Relaxed structures: Pt(111) on HfO2(100) (polar orthorhombic hafnia structure)

The metal film is strained to fit the substrate, and the learned potential PET-MAD placed it. DFT then relaxed the substrate's upper half and the film's two nearest planes, with the rest of the film rigid.

The substrate's slab alone (32 Hf and 64 O atoms), relaxed in r2SCAN+rVV10:
96
Lattice="5.0179 0 0 0 20.1794 0 0 0 29.4882" pbc="T T F"
O 0.029 1.264 5.5
O 0.029 6.309 5.5
O 0.029 11.354 5.5
O 0.029 16.399 5.5
O 2.472 3.974 5.725
O 2.472 9.019 5.725
O 2.472 14.063 5.725
O 2.472 19.108 5.725
Hf 1.206 2.541 6.446
Hf 1.206 7.586 6.446
Hf 1.206 12.631 6.446
Hf 1.206 17.676 6.446
Hf 3.811 0.1 6.627
Hf 3.811 5.145 6.627
Hf 3.811 10.19 6.627
Hf 3.811 15.235 6.627
O 2.745 1.667 7.285
O 2.745 6.712 7.285
O 2.745 11.757 7.285
O 2.745 16.802 7.285
O 0.121 3.818 7.59
O 0.121 8.863 7.59
O 0.121 13.908 7.59
O 0.121 18.953 7.59
O 0.131 1.307 8.073
O 0.131 6.352 8.073
O 0.131 11.396 8.073
O 0.131 16.441 8.073
O 2.789 4.288 8.456
O 2.789 9.333 8.456
O 2.789 14.378 8.456
O 2.789 19.423 8.456
Hf 3.814 2.564 9.026
Hf 3.814 7.609 9.026
Hf 3.814 12.653 9.026
Hf 3.814 17.698 9.026
Hf 1.154 0.035 9.335
Hf 1.154 5.08 9.335
Hf 1.154 10.125 9.335
Hf 1.154 15.17 9.335
O 2.147 1.829 9.875
O 2.147 6.874 9.875
O 2.147 11.919 9.875
O 2.147 16.964 9.875
O 4.814 3.781 10.414
O 4.814 8.826 10.414
O 4.814 13.871 10.414
O 4.814 18.916 10.414
O 4.814 1.259 10.576
O 4.814 6.303 10.576
O 4.814 11.348 10.576
O 4.814 16.393 10.576
O 2.162 4.322 11.085
O 2.162 9.367 11.085
O 2.162 14.412 11.085
O 2.162 19.457 11.085
Hf 1.156 2.553 11.652
Hf 1.156 7.598 11.652
Hf 1.156 12.642 11.652
Hf 1.156 17.687 11.652
Hf 3.812 0.032 11.956
Hf 3.812 5.077 11.956
Hf 3.812 10.121 11.956
Hf 3.812 15.166 11.956
O 2.783 1.749 12.531
O 2.783 6.794 12.531
O 2.783 11.838 12.531
O 2.783 16.883 12.531
O 0.133 3.827 12.91
O 0.133 8.872 12.91
O 0.133 13.917 12.91
O 0.133 18.962 12.91
O 0.118 1.291 13.398
O 0.118 6.336 13.398
O 0.118 11.381 13.398
O 0.118 16.426 13.398
O 2.741 4.177 13.69
O 2.741 9.222 13.69
O 2.741 14.267 13.69
O 2.741 19.312 13.69
Hf 3.81 2.615 14.357
Hf 3.81 7.66 14.357
Hf 3.81 12.705 14.357
Hf 3.81 17.749 14.357
Hf 1.206 0.012 14.535
Hf 1.206 5.057 14.535
Hf 1.206 10.101 14.535
Hf 1.206 15.146 14.535
O 2.475 1.442 15.259
O 2.475 6.487 15.259
O 2.475 11.532 15.259
O 2.475 16.576 15.259
O 0.027 3.782 15.482
O 0.027 8.827 15.482
O 0.027 13.872 15.482
O 0.027 18.917 15.482

The strained film alone (56 Pt atoms), relaxed in r2SCAN+rVV10:
56
Lattice="5.0179 0 0 0 20.1794 0 0 0 29.4882" pbc="T T F"
Pt 4.731 0.302 18.037
Pt 2.222 1.744 18.037
Pt 4.731 3.185 18.037
Pt 2.222 4.626 18.037
Pt 4.731 6.068 18.037
Pt 2.222 7.509 18.037
Pt 4.731 8.951 18.037
Pt 2.222 10.392 18.037
Pt 4.731 11.833 18.037
Pt 2.222 13.275 18.037
Pt 4.731 14.716 18.037
Pt 2.222 16.158 18.037
Pt 4.731 17.599 18.037
Pt 2.222 19.04 18.037
Pt 1.377 0.305 20.192
Pt 3.886 1.746 20.192
Pt 1.377 3.187 20.192
Pt 3.886 4.629 20.192
Pt 1.377 6.07 20.192
Pt 3.886 7.511 20.192
Pt 1.377 8.953 20.192
Pt 3.886 10.394 20.192
Pt 1.377 11.836 20.192
Pt 3.886 13.277 20.192
Pt 1.377 14.718 20.192
Pt 3.886 16.16 20.192
Pt 1.377 17.601 20.192
Pt 3.886 19.043 20.192
Pt 3.044 0.307 22.294
Pt 0.535 1.748 22.294
Pt 3.044 3.19 22.294
Pt 0.535 4.631 22.294
Pt 3.044 6.072 22.294
Pt 0.535 7.514 22.294
Pt 3.044 8.955 22.294
Pt 0.535 10.397 22.294
Pt 3.044 11.838 22.294
Pt 0.535 13.279 22.294
Pt 3.044 14.721 22.294
Pt 0.535 16.162 22.294
Pt 3.044 17.604 22.294
Pt 0.535 19.045 22.294
Pt 4.717 0.307 24.56
Pt 2.208 1.748 24.56
Pt 4.717 3.19 24.56
Pt 2.208 4.631 24.56
Pt 4.717 6.072 24.56
Pt 2.208 7.514 24.56
Pt 4.717 8.955 24.56
Pt 2.208 10.397 24.56
Pt 4.717 11.838 24.56
Pt 2.208 13.279 24.56
Pt 4.717 14.721 24.56
Pt 2.208 16.162 24.56
Pt 4.717 17.604 24.56
Pt 2.208 19.045 24.56
